Relaxed structures from a DFT study of these cases:
- tetrakis(dimethylamido)titanium adsorbed on a full inhibitor layer of aniline (bound by aniline + OH* → C6H6N* + H2O; 2.7 per nm²) on amorphous TiO2 with 4.1 OH per nm²
- the reaction O-H* + Ti(NMe2)4 → O-Ti(NMe2)3* + HNMe2 (Ti(NMe2)4 = tetrakis(dimethylamido)titanium) at a full inhibitor layer of aniline (bound by aniline + OH* → C6H6N* + H2O; 2.7 per nm²) on amorphous TiO2 with 4.1 OH per nm²
- the reaction [C6H5N]H* + Ti(NMe2)4 → [C6H5N]Ti(NMe2)3* + HNMe2 (Ti(NMe2)4 = tetrakis(dimethylamido)titanium) at a full inhibitor layer of aniline (bound by aniline + OH* → C6H6N* + H2O; 2.7 per nm²) on amorphous TiO2 with 4.1 OH per nm²
- tetrakis(dimethylamido)titanium adsorbed on a full inhibitor layer of aniline (bound by aniline + OH* → C6H6N* + H2O; 2.7 per nm²), less one molecule per cell, on amorphous TiO2 with 4.1 OH per nm²
- the reaction O-H* + Ti(NMe2)4 → O-Ti(NMe2)3* + HNMe2 (Ti(NMe2)4 = tetrakis(dimethylamido)titanium) at a full inhibitor layer of aniline (bound by aniline + OH* → C6H6N* + H2O; 2.7 per nm²), less one molecule per cell, on amorphous TiO2 with 4.1 OH per nm²
- the reaction [C6H6N]* + Ti(NMe2)4 → NMe2* + [C6H6N]Ti(NMe2)3 (Ti(NMe2)4 = tetrakis(dimethylamido)titanium) at a full inhibitor layer of aniline (bound by aniline + OH* → C6H6N* + H2O; 2.7 per nm²), less one molecule per cell, on amorphous TiO2 with 4.1 OH per nm²

They can include metastable forms and reference structures, such as a clean host or a free molecule. Learned potentials proposed many of the starting structures, and made any amorphous part.

A slab (C32H50N8O71Ti37), relaxed in r2SCAN+rVV10 with the first 47 atoms held:
198
Lattice="13 0 0 -6.5 11.2583 0 0 0 32.5" pbc="T T F"
O 7.145 3.862 6
O -3.152 5.491 6.403
O 4.19 3.112 6.476
O 3.922 0.177 6.751
Ti 8.773 4.061 6.781
O -2.293 8.465 6.923
O 9.6 2.466 7.042
Ti 5.65 3.967 7.07
Ti -2.344 6.75 7.476
Ti 3.905 1.723 7.724
O 5.365 5.664 7.66
Ti -2.189 10.043 7.885
O -0.652 6.258 7.987
Ti 9.406 1.253 8.396
O 8.118 4.448 8.43
O 4.618 8.38 8.356
O 4.009 11.092 8.418
O 5.609 2.754 8.466
O 7.615 0.843 8.588
O 2.293 1.978 8.579
O -0.467 9.516 8.633
O -3.709 9.711 8.83
Ti 5.281 6.845 9.042
O 4.681 0.531 9.054
O -3.212 6.684 9.059
O 7.301 7.459 9.077
O 1.489 4.777 9.332
O 6.505 10.214 9.358
Ti 4.756 9.804 9.48
Ti 6.247 1.338 9.596
Ti 8.244 5.801 9.605
Ti 0.101 5.889 9.558
Ti -5.105 9.102 9.731
O 9.809 2.031 9.945
O 3.756 6.204 9.909
Ti 1.299 1.832 10.098
Ti 0.307 9.35 10.187
O 2.165 9.78 10.227
O -0.526 1.768 10.281
O 6.402 5.481 10.282
O 0.693 7.411 10.531
Ti 2.87 4.807 10.566
O -1.097 5.112 10.661
O 4.293 3.589 10.766
O 5.373 8.192 10.752
O -0.17 11.157 10.923
O 1.778 0.325 10.963
O 6.78 2.567 11.078
Ti 10.99 1.416 11.195
O 8.899 5.036 11.157
O 1.802 3.092 11.329
O -1.373 8.973 11.28
O 4.387 10.718 11.276
Ti 5.808 4.256 11.44
O -4.366 8.721 11.409
Ti -2.458 4.948 11.833
Ti 2.662 10.131 11.95
O 10.71 3.046 12.134
O 1.955 5.522 12.099
O 8.782 0.72 12.171
Ti 1.507 7.301 12.298
Ti -2.829 8.574 12.331
O 4.679 5.596 12.366
Ti 5.055 7.513 12.361
O 3.123 8.141 12.364
O 0.941 9.348 12.437
O -2.429 6.755 12.535
Ti -0.747 10.396 12.65
Ti 2.144 0.079 12.725
Ti 7.452 1.833 12.689
O -2.702 10.604 12.722
O 6.786 6.983 12.972
O 11.932 1.177 13.116
Ti 1.83 3.404 13.199
O 6.33 3.893 13.307
O 6.279 0.721 13.492
O 2.076 1.656 13.549
O 5.402 8.948 13.537
O -5.628 10.29 13.488
O -2.289 4.723 13.787
Ti -1.471 2.993 13.866
O 0.215 3.736 13.925
O 0.525 6.912 13.875
H 0.304 5.973 13.999
Ti 7.298 8.337 14.006
O -1.178 9.144 13.969
Ti 5.445 10.801 13.965
O -3.792 8.168 14.056
O 3.492 10.538 14.11
O 8.351 2.591 14.151
O 3.231 4.001 14.197
Ti 4.748 4.929 14.18
Ti -2.953 6.422 14.413
O 4.311 6.634 14.71
H 7.116 0.386 15.022
Ti 7.465 4.16 15.039
O 8.492 5.626 15.014
O 10.756 2.408 15.366
Ti -0.409 8.24 15.353
O -1.644 6.819 15.535
O 1.315 8.967 15.471
O 7.844 0.371 15.676
O 5.838 4.62 15.672
O 6.726 8.039 15.692
Ti 2.707 10.063 15.687
N 6.071 11.025 15.774
Ti 9.043 1.906 15.855
H -4.428 10.043 15.942
C 0.739 0.475 16.156
Ti 5.006 7.515 16.153
H 6.113 10.077 16.155
C -4.509 11.103 16.154
H 4.101 0.074 16.365
C 3.141 0.573 16.422
C 0.663 1.819 16.521
O 3.999 8.969 16.456
H -0.309 2.29 16.576
O 8.136 3.244 16.554
H 1.19 7.015 16.603
C 3.062 1.92 16.755
C 1.817 2.529 16.829
H 10.917 0.346 16.853
N -1.003 9.168 16.949
N 9.901 0.369 17.001
H 3.962 2.489 16.96
H 0.562 5.396 16.973
H 1.739 3.567 17.128
H -3.145 7.532 17.099
H -2.627 4.642 17.193
H -0.303 9.865 17.192
H 2.234 5.863 17.384
C 1.183 6.207 17.36
H -0.955 4.142 17.505
H 5.387 5.511 17.476
N 5.154 6.468 17.743
C -3.119 8.314 17.843
C -1.963 4.168 17.931
C -2.027 9.196 17.885
H 10.71 3.117 18.043
H 7.479 0.37 18.145
H 1.295 8.684 18.327
C 9.617 0.342 18.383
N 0.728 6.675 18.637
H 7.999 7.753 18.686
C -4.163 8.437 18.748
C 8.299 0.342 18.855
H 11.693 0.36 18.947
C -2.014 10.172 18.898
H -1.177 10.864 18.945
H 8.994 5.424 19.035
C 1.439 7.863 19.049
H 4.777 8.774 19.023
C 5.338 6.693 19.095
H 2.524 7.691 19.122
N -1.981 4.854 19.196
C 10.668 0.342 19.308
H 2.809 3.536 19.474
H 5.953 4.673 19.507
H 0.913 1.985 19.577
C 9.68 4.925 19.736
C 5.119 7.962 19.656
C -4.148 9.425 19.73
Ti -0.299 5.537 19.825
C -3.058 10.287 19.8
H 9.275 3.916 19.917
C 5.775 5.655 19.934
H 2.588 5.215 20.014
H 1.085 8.211 20.021
N 0.851 4.031 20.105
C 8.046 0.328 20.22
H -0.649 2.577 20.191
C 2.289 4.181 20.2
C 0.433 2.661 20.302
H -1.767 7.625 20.295
H -4.972 9.509 20.428
H 7.02 0.322 20.57
H -3.025 11.063 20.558
C 10.403 0.34 20.669
H 9.664 5.476 20.677
C 5.332 8.172 21.009
C 9.092 0.325 21.134
H 2.658 3.902 21.199
H 0.701 2.299 21.308
C 5.984 5.88 21.285
C -1.369 7.574 21.318
H 11.229 0.36 21.37
H 5.149 9.158 21.422
N -0.486 6.438 21.474
H -0.851 8.527 21.507
C 5.763 7.138 21.835
H 6.322 5.063 21.913
H -2.233 7.52 21.996
H 8.888 0.313 22.198
H 0.764 5.464 22.826
C 0.107 6.334 22.78
H 5.922 7.312 22.892
H 0.7 7.23 23.021
H -0.657 6.231 23.565

A slab (C32H50N8O71Ti37), relaxed in r2SCAN+rVV10 with the first 47 atoms held:
198
Lattice="13 0 0 -6.5 11.2583 0 0 0 32.5" pbc="T T F"
O 7.145 3.862 6
O -3.152 5.491 6.403
O 4.19 3.112 6.476
O 3.922 0.177 6.751
Ti 8.773 4.061 6.781
O -2.293 8.465 6.923
O 9.6 2.466 7.042
Ti 5.65 3.967 7.07
Ti -2.344 6.75 7.476
Ti 3.905 1.723 7.724
O 5.365 5.664 7.66
Ti -2.189 10.043 7.885
O -0.652 6.258 7.987
Ti 9.406 1.253 8.396
O 8.118 4.448 8.43
O 4.618 8.38 8.356
O 4.009 11.092 8.418
O 5.609 2.754 8.466
O 7.615 0.843 8.588
O 2.293 1.978 8.579
O -0.467 9.516 8.633
O -3.709 9.711 8.83
Ti 5.281 6.845 9.042
O 4.681 0.531 9.054
O -3.212 6.684 9.059
O 7.301 7.459 9.077
O 1.489 4.777 9.332
O 6.505 10.214 9.358
Ti 4.756 9.804 9.48
Ti 6.247 1.338 9.596
Ti 8.244 5.801 9.605
Ti 0.101 5.889 9.558
Ti -5.105 9.102 9.731
O 9.809 2.031 9.945
O 3.756 6.204 9.909
Ti 1.299 1.832 10.098
Ti 0.307 9.35 10.187
O 2.165 9.78 10.227
O -0.526 1.768 10.281
O 6.402 5.481 10.282
O 0.693 7.411 10.531
Ti 2.87 4.807 10.566
O -1.097 5.112 10.661
O 4.293 3.589 10.766
O 5.373 8.192 10.752
O -0.17 11.157 10.923
O 1.778 0.325 10.963
O 6.792 2.58 11.058
Ti 10.99 1.42 11.197
O 8.911 5.044 11.159
O 1.803 3.096 11.317
O -1.359 8.967 11.319
O 4.396 10.723 11.281
Ti 5.809 4.255 11.439
O -4.392 8.712 11.414
Ti -2.448 4.946 11.842
Ti 2.659 10.151 11.962
O 1.96 5.506 12.115
O 8.783 0.733 12.158
O 10.71 3.048 12.152
Ti 1.522 7.31 12.294
O 3.136 8.128 12.349
Ti -2.856 8.568 12.314
O 4.694 5.596 12.368
Ti 5.072 7.508 12.365
O -2.417 6.758 12.542
O 0.951 9.347 12.453
Ti 2.151 0.09 12.727
Ti 7.458 1.866 12.676
Ti -0.752 10.408 12.659
O -2.709 10.572 12.725
O 6.817 6.995 12.973
O 11.951 1.19 13.113
Ti 1.859 3.441 13.182
O 6.335 3.88 13.302
O 6.261 0.766 13.455
O 2.171 1.68 13.521
O 5.443 8.938 13.542
O -5.591 10.331 13.578
O -2.238 4.73 13.804
Ti -1.468 2.986 13.887
O 0.245 3.681 13.935
O 0.541 6.944 13.884
Ti 5.421 10.806 13.945
H 0.296 6.012 14.007
O -3.772 8.181 14.046
Ti 7.31 8.348 14.018
O 3.464 10.469 14.033
O 8.384 2.62 14.121
O -1.104 9.281 14.092
O 3.231 4.013 14.235
Ti 4.753 4.945 14.189
Ti -2.919 6.43 14.425
O 4.287 6.654 14.666
H 7.129 0.391 14.891
Ti 7.487 4.173 15.024
O 8.531 5.621 15.009
H 0.875 1.875 15.382
O 10.769 2.358 15.389
Ti -0.356 8.265 15.381
O 7.876 0.35 15.526
O -1.606 6.853 15.521
O 5.886 4.708 15.65
O 1.4 8.843 15.604
O 6.755 7.962 15.706
Ti 2.7 10.056 15.66
Ti 9.045 1.886 15.831
N 5.84 11 15.773
Ti 5.032 7.512 16.109
H 5.41 10.168 16.191
H -3.41 8.704 16.35
C 0.952 1.461 16.373
O 4.04 8.993 16.395
O 8.139 3.218 16.535
C 0.18 0.342 16.7
H 2.425 2.87 17.018
N 9.677 0.347 17.13
N -0.865 8.99 17.109
H 10.678 0.337 17.315
C 1.829 2.006 17.294
H 2.39 7.244 17.422
C -3.254 8.641 17.419
H 9.924 4.934 17.649
H -0.069 9.354 17.628
N 4.936 6.532 17.747
H 11.272 2.882 17.819
H -0.314 3.934 17.812
H -1.675 5.997 17.827
H 7.701 8.235 17.831
C -1.965 8.832 17.94
H 7.288 1.247 18.01
H 5.79 6.022 17.965
C -6.218 11.067 17.996
C 2.552 6.505 18.201
C -4.323 8.4 18.266
H 6.201 10.188 18.259
C 2.468 11.181 18.295
C -2.415 5.415 18.39
C -1.051 3.456 18.474
C 3.856 6.06 18.478
C 7.731 0.482 18.636
C 1.942 1.458 18.569
H 0.471 6.343 18.682
H 3.952 9.726 18.847
C 1.159 0.363 18.914
C 1.475 6 18.914
H -3.016 6.113 18.975
H -0.521 2.758 19.121
C 3.014 10.191 19.123
N -1.775 4.435 19.243
H 2.631 1.889 19.285
H 8.667 3.286 19.316
H 7.525 4.63 19.316
C -1.808 8.825 19.337
C 4.04 5.113 19.498
C -4.156 8.382 19.647
H 5.044 4.768 19.724
C 7.084 0.086 19.798
H -0.817 8.965 19.75
C 1.664 5.055 19.919
H -5.253 11.176 19.898
C 8.008 3.874 19.96
H 6.131 0.536 20.052
C 2.953 4.625 20.208
C -2.891 8.611 20.175
H 7.217 3.201 20.33
H 8 8.195 20.3
C 2.358 9.8 20.281
H 11.327 0.864 20.477
H 0.81 4.662 20.457
C 1.148 10.386 20.633
H 9.734 1.605 20.714
H -0.361 6.922 20.945
H 2.798 9.032 20.907
H 3.118 3.896 20.995
N 8.74 4.488 21.042
Ti -2.332 4.363 21.061
C 10.697 1.416 21.194
H -2.739 8.593 21.249
H 7.332 6.034 21.319
H 0.64 10.087 21.542
H 0.309 1.926 21.599
N 11.325 2.648 21.607
C 7.875 5.265 21.893
H 10.513 0.744 22.047
C -0.551 6.745 22.002
N -1.503 5.68 22.169
C -0.414 2.42 22.27
H 7.113 4.637 22.384
H -0.915 7.684 22.449
H 0.411 6.511 22.485
H 0.026 3.364 22.599
H 8.445 5.774 22.672
H -0.53 1.77 23.152
C -1.845 5.449 23.557
H -2.522 4.59 23.653
H -2.349 6.317 24.008
H -0.955 5.227 24.166

A slab (C32H50N8O71Ti37), relaxed in r2SCAN+rVV10 with the first 47 atoms held:
198
Lattice="13 0 0 -6.5 11.2583 0 0 0 32.5" pbc="T T F"
O 7.145 3.862 6
O -3.152 5.491 6.403
O 4.19 3.112 6.476
O 3.922 0.177 6.751
Ti 8.773 4.061 6.781
O -2.293 8.465 6.923
O 9.6 2.466 7.042
Ti 5.65 3.967 7.07
Ti -2.344 6.75 7.476
Ti 3.905 1.723 7.724
O 5.365 5.664 7.66
Ti -2.189 10.043 7.885
O -0.652 6.258 7.987
Ti 9.406 1.253 8.396
O 8.118 4.448 8.43
O 4.618 8.38 8.356
O 4.009 11.092 8.418
O 5.609 2.754 8.466
O 7.615 0.843 8.588
O 2.293 1.978 8.579
O -0.467 9.516 8.633
O -3.709 9.711 8.83
Ti 5.281 6.845 9.042
O 4.681 0.531 9.054
O -3.212 6.684 9.059
O 7.301 7.459 9.077
O 1.489 4.777 9.332
O 6.505 10.214 9.358
Ti 4.756 9.804 9.48
Ti 6.247 1.338 9.596
Ti 8.244 5.801 9.605
Ti 0.101 5.889 9.558
Ti -5.105 9.102 9.731
O 9.809 2.031 9.945
O 3.756 6.204 9.909
Ti 1.299 1.832 10.098
Ti 0.307 9.35 10.187
O 2.165 9.78 10.227
O -0.526 1.768 10.281
O 6.402 5.481 10.282
O 0.693 7.411 10.531
Ti 2.87 4.807 10.566
O -1.097 5.112 10.661
O 4.293 3.589 10.766
O 5.373 8.192 10.752
O -0.17 11.157 10.923
O 1.778 0.325 10.963
O 6.788 2.576 11.069
Ti 10.989 1.423 11.198
O 8.905 5.043 11.158
O 1.807 3.09 11.327
O -1.374 8.977 11.291
O 4.395 10.724 11.283
Ti 5.807 4.256 11.443
O -4.377 8.728 11.413
Ti -2.454 4.954 11.84
Ti 2.662 10.137 11.963
O 10.706 3.056 12.143
O 1.953 5.507 12.105
O 8.786 0.726 12.169
Ti 1.515 7.302 12.293
Ti -2.84 8.575 12.334
O 4.677 5.585 12.38
Ti 5.071 7.502 12.356
O 3.129 8.121 12.352
O 0.945 9.348 12.445
O -2.424 6.759 12.546
Ti -0.755 10.402 12.647
Ti 2.141 0.089 12.73
Ti 7.463 1.856 12.682
O -2.711 10.604 12.723
O 6.796 6.98 12.982
O 11.927 1.199 13.117
Ti 1.837 3.42 13.19
O 6.33 3.881 13.308
O 6.275 0.747 13.465
O 5.427 8.943 13.502
O 2.112 1.668 13.559
O -5.604 10.326 13.567
O -2.284 4.724 13.804
Ti -1.488 3 13.888
O 0.219 3.707 13.931
O 0.541 6.919 13.879
Ti 5.415 10.802 13.924
H 0.309 5.984 14.008
O -3.798 8.173 14.05
Ti 7.284 8.348 14.022
O -1.167 9.18 13.988
O 3.466 10.448 14.046
O 8.387 2.621 14.13
O 3.213 4.005 14.23
Ti 4.744 4.921 14.192
Ti -2.955 6.432 14.429
O 4.306 6.622 14.736
H 7.17 0.381 14.869
Ti 7.475 4.158 15.036
O 8.49 5.621 15.023
Ti -0.382 8.243 15.341
O 10.777 2.386 15.414
O 7.904 0.357 15.518
H 0.649 2.025 15.52
O -1.637 6.837 15.519
O 1.364 8.918 15.527
O 5.844 4.62 15.671
O 6.704 8.016 15.694
Ti 2.713 10.047 15.674
Ti 9.055 1.898 15.844
N 5.822 10.972 15.755
H 5.448 10.102 16.148
Ti 5.009 7.476 16.187
H -3.477 8.516 16.387
C 0.81 1.513 16.455
O 8.138 3.22 16.547
O 4.016 8.946 16.493
C 0.173 0.29 16.688
H 0.818 6.774 16.657
N -0.938 9.05 17.005
N 9.693 0.345 17.132
H 0.471 5.088 17.099
H 2.141 5.722 17.109
H 2.148 3 17.209
H 10.699 0.344 17.284
H -2.219 4.604 17.285
C 1.657 2.054 17.408
C 1.088 5.953 17.351
C -3.257 8.457 17.445
H 5.499 5.487 17.472
H -0.166 9.51 17.483
H 7.063 0.684 17.697
N 5.233 6.425 17.776
C -1.971 8.788 17.896
C -6.094 10.885 17.904
H 7.786 7.794 17.963
H 11.519 2.289 18.073
H 6.447 9.918 18.081
C -2.227 4.883 18.35
C -4.242 8.083 18.344
C 9.038 0.128 18.373
H -1.993 5.953 18.407
C 7.661 0.342 18.531
H 1.397 8.392 18.464
C 1.885 1.388 18.609
H 9.745 4.752 18.721
N 0.919 6.346 18.719
C 1.259 0.172 18.85
H 2.766 7.348 18.866
C -1.548 2.69 19.096
N -1.275 4.099 19.113
C 5.485 6.623 19.121
C 1.697 7.512 19.056
H 4.698 8.62 19.158
H 2.547 1.817 19.349
C -1.738 8.815 19.28
H 6.336 4.669 19.42
H 4.356 10.837 19.376
H 10.441 2.475 19.476
C 3.283 10.968 19.482
H 3.065 4.92 19.564
H -0.746 9.057 19.644
H -0.825 2.148 19.708
C 5.17 7.839 19.743
C -3.999 8.093 19.714
C 7.061 0.141 19.768
H -5.048 10.883 19.766
H 5.997 0.322 19.869
C 6.075 5.609 19.895
Ti 0.021 5.183 19.964
H 1.58 7.774 20.11
C -2.746 8.488 20.172
H 3.434 3.419 20.437
H 8.224 7.803 20.409
C 2.884 4.373 20.49
N 1.47 4.167 20.694
C 2.671 10.763 20.708
C 1.304 10.974 20.861
C 5.427 8.027 21.092
H -2.765 5.215 21.229
C 6.323 5.806 21.244
H -2.537 8.513 21.235
H 3.341 4.946 21.312
N -0.833 5.979 21.493
H 5.18 8.977 21.552
H 3.267 10.446 21.555
H 1.57 2.303 21.682
C 1.195 3.327 21.837
H 6.776 5.009 21.822
H 0.829 10.818 21.821
C 6.001 7.015 21.855
H 0.118 3.258 22.019
C -2.154 5.689 21.998
H 0.996 6.82 22.099
H -2.676 6.6 22.325
C -0.036 6.712 22.448
H -0.435 7.725 22.619
H 1.665 3.713 22.755
H -2.114 5.017 22.872
H 6.197 7.166 22.909
H -0.001 6.207 23.426

A slab (C24H26N4O71Ti36), relaxed in r2SCAN+rVV10 with the first 47 atoms held:
161
Lattice="13 0 0 -6.5 11.2583 0 0 0 30" pbc="T T F"
O 7.145 3.862 6
O -3.152 5.491 6.403
O 4.19 3.112 6.476
O 3.922 0.177 6.751
Ti 8.773 4.061 6.781
O -2.293 8.465 6.923
O 9.6 2.466 7.042
Ti 5.65 3.967 7.07
Ti -2.344 6.75 7.475
Ti 3.905 1.723 7.724
O 5.365 5.664 7.66
Ti -2.189 10.043 7.885
O -0.652 6.258 7.987
Ti 9.406 1.253 8.396
O 8.118 4.448 8.43
O 4.618 8.38 8.356
O 4.009 11.092 8.418
O 5.609 2.754 8.466
O 7.615 0.843 8.588
O 2.293 1.978 8.579
O -0.467 9.516 8.633
O -3.709 9.711 8.83
Ti 5.281 6.845 9.042
O 4.681 0.531 9.054
O -3.212 6.684 9.059
O 7.301 7.459 9.077
O 1.489 4.777 9.332
O 6.505 10.214 9.357
Ti 4.756 9.804 9.48
Ti 6.247 1.338 9.596
Ti 8.244 5.801 9.605
Ti 0.101 5.889 9.558
Ti -5.105 9.102 9.731
O 9.809 2.031 9.945
O 3.756 6.204 9.909
Ti 1.299 1.832 10.098
Ti 0.307 9.35 10.187
O 2.165 9.78 10.227
O -0.526 1.768 10.281
O 6.402 5.481 10.282
O 0.693 7.411 10.531
Ti 2.87 4.807 10.566
O -1.097 5.112 10.661
O 4.293 3.589 10.766
O 5.373 8.192 10.752
O -0.17 11.157 10.923
O 1.778 0.325 10.963
O 6.79 2.585 11.06
Ti 10.988 1.412 11.193
O 8.905 5.043 11.157
O 1.805 3.086 11.335
O -1.341 8.96 11.35
O 4.393 10.72 11.267
Ti 5.805 4.261 11.442
O -4.414 8.688 11.413
Ti -2.451 4.939 11.834
Ti 2.668 10.139 11.955
O 10.706 3.041 12.142
O 1.955 5.521 12.1
O 8.794 0.721 12.169
Ti 1.531 7.309 12.287
Ti -2.872 8.551 12.293
O 4.679 5.605 12.357
Ti 5.077 7.516 12.368
O 3.142 8.139 12.354
O -2.408 6.752 12.53
O 0.96 9.348 12.455
Ti 2.173 0.091 12.73
Ti 7.459 1.851 12.662
Ti -0.739 10.392 12.691
O -2.704 10.527 12.751
O 6.813 6.977 12.967
O 11.941 1.177 13.111
Ti 1.855 3.404 13.208
O 6.321 3.909 13.31
O 6.249 0.782 13.443
O 5.467 8.963 13.514
O -5.581 10.326 13.536
O 2.166 1.659 13.566
O -2.243 4.727 13.787
Ti -1.471 2.986 13.873
O 0.232 3.692 13.923
O 0.559 6.948 13.885
H 0.29 6.021 13.992
O -3.731 8.188 14.038
Ti 7.337 8.346 13.98
Ti 5.462 10.815 13.971
O 8.362 2.624 14.113
O 3.518 10.492 14.073
O 3.229 4.044 14.216
Ti 4.756 4.964 14.178
O -0.993 9.379 14.213
Ti -2.899 6.427 14.417
O 4.345 6.69 14.665
H 7.13 0.334 14.909
Ti 7.478 4.188 15.025
O 8.538 5.622 14.999
O 10.734 2.403 15.372
Ti -0.275 8.234 15.408
O 7.884 0.313 15.532
O -1.569 6.837 15.489
O 1.486 8.802 15.647
O 5.87 4.72 15.662
O 6.807 8.034 15.667
Ti 2.772 10.037 15.683
Ti 9.013 1.888 15.805
N 6.033 11.115 15.777
Ti 5.08 7.528 16.127
C 0.691 0.549 16.217
H -4.583 10.045 16.178
H 6.006 10.189 16.21
O 4.156 9.032 16.425
C -4.602 11.111 16.357
C 0.66 1.911 16.516
H -0.281 2.443 16.479
O 8.11 3.215 16.523
H -3.287 8.373 16.539
C 3.058 0.515 16.729
H -2.52 11.209 16.825
C 1.827 2.57 16.885
N 9.818 0.354 17.021
H 10.839 0.388 17.001
C 3.031 1.883 16.977
H 1.789 3.631 17.106
N -0.745 8.811 17.204
H 3.938 2.409 17.254
H 5.5 5.596 17.536
C -3.098 8.331 17.604
H 0.076 9.115 17.72
H 7.265 0.102 17.823
N 5.171 6.536 17.752
H 7.871 7.888 18.089
C -1.798 8.57 18.075
C 9.345 0.302 18.354
C -4.137 8.078 18.484
C 7.979 0.162 18.635
H 4.303 8.752 18.956
C 5.216 6.808 19.112
H 11.308 0.526 19.204
C 10.249 0.412 19.416
C -1.59 8.569 19.465
H 6.145 4.931 19.606
C 4.738 8.021 19.628
H -0.588 8.743 19.847
C -3.92 8.073 19.858
C 7.539 0.133 19.952
C 5.765 5.869 19.999
H 6.479 0.03 20.151
C -2.638 8.33 20.339
H 8.26 7.879 20.539
C 9.796 0.387 20.726
C 8.44 0.244 21.004
C 4.815 8.278 20.987
C 5.834 6.138 21.356
H -2.449 8.333 21.406
H 4.432 9.218 21.366
H 10.509 0.487 21.535
C 5.362 7.344 21.862
H 8.09 0.224 22.028
H 6.264 5.399 22.022
H 5.414 7.552 22.924

A slab (C24H26N4O71Ti36), relaxed in r2SCAN+rVV10 with the first 47 atoms held:
161
Lattice="13 0 0 -6.5 11.2583 0 0 0 30" pbc="T T F"
O 7.145 3.862 6
O -3.152 5.491 6.403
O 4.19 3.112 6.476
O 3.922 0.177 6.751
Ti 8.773 4.061 6.781
O -2.293 8.465 6.923
O 9.6 2.466 7.042
Ti 5.65 3.967 7.07
Ti -2.344 6.75 7.475
Ti 3.905 1.723 7.724
O 5.365 5.664 7.66
Ti -2.189 10.043 7.885
O -0.652 6.258 7.987
Ti 9.406 1.253 8.396
O 8.118 4.448 8.43
O 4.618 8.38 8.356
O 4.009 11.092 8.418
O 5.609 2.754 8.466
O 7.615 0.843 8.588
O 2.293 1.978 8.579
O -0.467 9.516 8.633
O -3.709 9.711 8.83
Ti 5.281 6.845 9.042
O 4.681 0.531 9.054
O -3.212 6.684 9.059
O 7.301 7.459 9.077
O 1.489 4.777 9.332
O 6.505 10.214 9.357
Ti 4.756 9.804 9.48
Ti 6.247 1.338 9.596
Ti 8.244 5.801 9.605
Ti 0.101 5.889 9.558
Ti -5.105 9.102 9.731
O 9.809 2.031 9.945
O 3.756 6.204 9.909
Ti 1.299 1.832 10.098
Ti 0.307 9.35 10.187
O 2.165 9.78 10.227
O -0.526 1.768 10.281
O 6.402 5.481 10.282
O 0.693 7.411 10.531
Ti 2.87 4.807 10.566
O -1.097 5.112 10.661
O 4.293 3.589 10.766
O 5.373 8.192 10.752
O -0.17 11.157 10.923
O 1.778 0.325 10.963
O 6.788 2.567 11.066
Ti 10.989 1.423 11.202
O 8.905 5.044 11.159
O 1.806 3.084 11.338
O -1.389 8.983 11.263
O 4.389 10.725 11.282
Ti 5.811 4.248 11.432
O -4.367 8.746 11.414
Ti -2.451 4.953 11.841
Ti 2.661 10.138 11.966
O 1.956 5.525 12.098
O 8.771 0.732 12.159
O 10.69 3.052 12.151
O 4.688 5.588 12.343
Ti 1.503 7.298 12.305
O 3.117 8.141 12.349
Ti -2.829 8.579 12.332
Ti 5.056 7.508 12.367
O 0.925 9.364 12.429
O -2.433 6.765 12.541
Ti -0.754 10.436 12.602
Ti 2.129 0.058 12.726
Ti 7.461 1.859 12.689
O -2.698 10.615 12.731
O 6.799 6.985 12.983
O 11.925 1.189 13.121
Ti 1.834 3.371 13.207
O 6.314 3.869 13.307
O 6.27 0.737 13.477
O 2.087 1.624 13.58
O 5.42 8.926 13.551
O -5.609 10.289 13.554
O -2.238 4.747 13.797
Ti -1.496 2.988 13.891
O 0.22 3.681 13.945
O 0.495 6.903 13.87
O -1.187 9.131 13.919
Ti 5.406 10.792 13.945
H 0.259 5.967 13.983
O 3.452 10.498 14.042
O 8.359 2.612 14.139
O -3.802 8.164 14.065
Ti 7.286 8.318 14.056
O 3.234 3.964 14.205
Ti 4.734 4.932 14.154
Ti -2.934 6.438 14.432
O 4.23 6.646 14.595
H 7.13 0.403 14.924
Ti 7.461 4.181 15.035
O 8.535 5.607 15.005
Ti -0.462 8.3 15.309
O 10.729 2.409 15.401
O 1.335 8.887 15.408
O 7.834 0.356 15.604
O 5.87 4.787 15.627
O -1.641 6.849 15.583
H 0.486 2.153 15.681
O 6.707 7.893 15.735
Ti 2.673 10.021 15.658
N 5.913 10.956 15.758
Ti 9.008 1.888 15.87
Ti 4.973 7.42 16.083
H 5.519 10.104 16.171
H 2.29 6.633 16.334
O 4.02 8.933 16.297
C 0.864 1.525 16.473
O 8.082 3.227 16.548
H -1.016 10.398 16.507
C 0.389 0.217 16.606
N -1.131 9.414 16.746
N 9.851 0.407 17.043
H 10.851 0.586 16.977
H 0.076 5.919 17.135
H 2.152 3.048 17.246
C 2.192 6.191 17.321
C 1.805 2.026 17.36
N 4.578 6.411 17.669
H 1.04 10.455 17.719
C -5.616 10.678 17.652
C 0.944 5.795 17.775
H 7.031 9.658 17.754
H -1.916 7.175 17.938
C 3.334 6.007 18.121
C -1.492 9.279 18.072
H 5.339 6.024 18.217
C 3.097 10.908 18.205
C 2.284 1.234 18.397
C 1.875 10.247 18.378
H 5.316 0.099 18.546
C -4.681 11.187 18.537
C -1.87 8.032 18.598
C -1.465 10.385 18.94
C 0.792 5.207 19.027
H 5.075 11.194 19
H 3.012 1.633 19.094
C 4.13 10.676 19.123
H -4.304 10.556 19.333
H -0.186 4.896 19.373
C 3.174 5.392 19.372
C 1.722 9.318 19.406
H 0.781 8.791 19.509
C 1.919 5.002 19.816
C -2.188 7.905 19.941
H 4.048 5.226 19.993
C 3.957 9.769 20.153
H -2.48 6.934 20.324
C 2.76 9.068 20.289
C -1.771 10.243 20.283
H 1.824 4.53 20.787
C -2.136 9.002 20.797
H 4.771 9.597 20.848
H -1.725 11.109 20.933
H 2.639 8.334 21.076
H -2.381 8.892 21.846
